Relaxed surfaces of LaNiPb3 (Cmmm)

Miller indices refer to the conventional cell with roughly a = 4.7 Å, b = 25.4 Å, c = 4.7 Å. A slab's termination, or an adsorbate's site, needn't be the most stable one. Unless it was free, the lattice is the bulk crystal's, which may come from another functional.

A (010) slab (2 La, 2 Ni and 6 Pb atoms), relaxed in RPBE with the first 6 atoms held:
10
Lattice="4.7176 0 0 0 4.8006 0 0 0 25.1852" pbc="T T F"
Pb 0 0 6.08
Pb 2.359 2.4 6.838
Ni 2.359 0 7.799
La 0 2.4 9.336
Pb 2.359 0 10.4
Pb 2.359 2.4 12.285
La 0 0 13.323
Ni 2.359 2.4 14.881
Pb 2.359 0 15.838
Pb 0 2.4 16.601

A (010) slab with H added as an adsorbate (1 H, 4 La, 4 Ni and 12 Pb atoms), relaxed in RPBE with the first 12 atoms held:
21
Lattice="4.7176 4.8006 0 -4.7176 4.8006 0 0 0 25.1852" pbc="T T F"
Pb 0 0 6.08
Pb 0 4.801 6.08
Pb -2.359 2.4 6.838
Pb 2.359 2.4 6.838
Ni -2.359 4.801 7.799
Ni 2.359 4.801 7.799
La 0 2.4 9.336
La 0 7.201 9.336
Pb -2.359 4.801 10.4
Pb 2.359 4.801 10.4
Pb -2.359 2.4 12.285
Pb 2.359 2.4 12.285
La 0 9.527 13.298
La 0 4.901 13.45
Ni -2.165 6.752 14.831
Ni 2.165 6.752 14.831
Pb 0 2.237 15.954
Pb -2.493 4.417 16.006
Pb 2.493 4.417 16.006
Pb 0 6.832 16.732
H 0 2.137 17.775

A (010) slab with H added as an adsorbate (1 H, 4 La, 4 Ni and 12 Pb atoms), relaxed in RPBE with the first 12 atoms held:
21
Lattice="4.7176 4.8006 0 -4.7176 4.8006 0 0 0 25.1852" pbc="T T F"
Pb 0 0 6.08
Pb 0 4.801 6.08
Pb -2.359 2.4 6.838
Pb 2.359 2.4 6.838
Ni -2.359 4.801 7.799
Ni 2.359 4.801 7.799
La 0 2.4 9.336
La 0 7.201 9.336
Pb -2.359 4.801 10.4
Pb 2.359 4.801 10.4
Pb -2.359 2.4 12.285
Pb 2.359 2.4 12.285
La 0.133 4.767 13.391
La 4.667 4.823 13.397
H -0.395 2.479 14.419
Ni -1.868 2.787 14.849
Ni 2.8 2.966 14.824
Pb -2.236 5.287 15.699
Pb 2.403 5.191 16.189
Pb 0.264 7.595 16.6
Pb 0.237 2.681 16.753

A (010) slab with CH3 added as an adsorbate (1 C, 3 H, 4 La, 4 Ni and 12 Pb atoms), relaxed in RPBE with the first 12 atoms held:
24
Lattice="4.7176 4.8006 0 -4.7176 4.8006 0 0 0 25.1852" pbc="T T F"
Pb 0 0 6.08
Pb 0 4.801 6.08
Pb -2.359 2.4 6.838
Pb 2.359 2.4 6.838
Ni -2.359 4.801 7.799
Ni 2.359 4.801 7.799
La 0 2.4 9.336
La 0 7.201 9.336
Pb -2.359 4.801 10.4
Pb 2.359 4.801 10.4
Pb -2.359 2.4 12.285
Pb 2.359 2.4 12.285
La 0 4.842 13.284
La 0.001 9.537 13.41
Ni -2.492 2.934 14.824
Ni 2.501 2.933 14.822
Pb 2.256 5.285 15.949
Pb -2.255 5.288 15.954
Pb 0.002 2.691 16.063
Pb 0.004 7.623 16.675
C 0.013 2.678 18.39
H -0.071 1.638 18.72
H 0.958 3.119 18.724
H -0.84 3.269 18.739
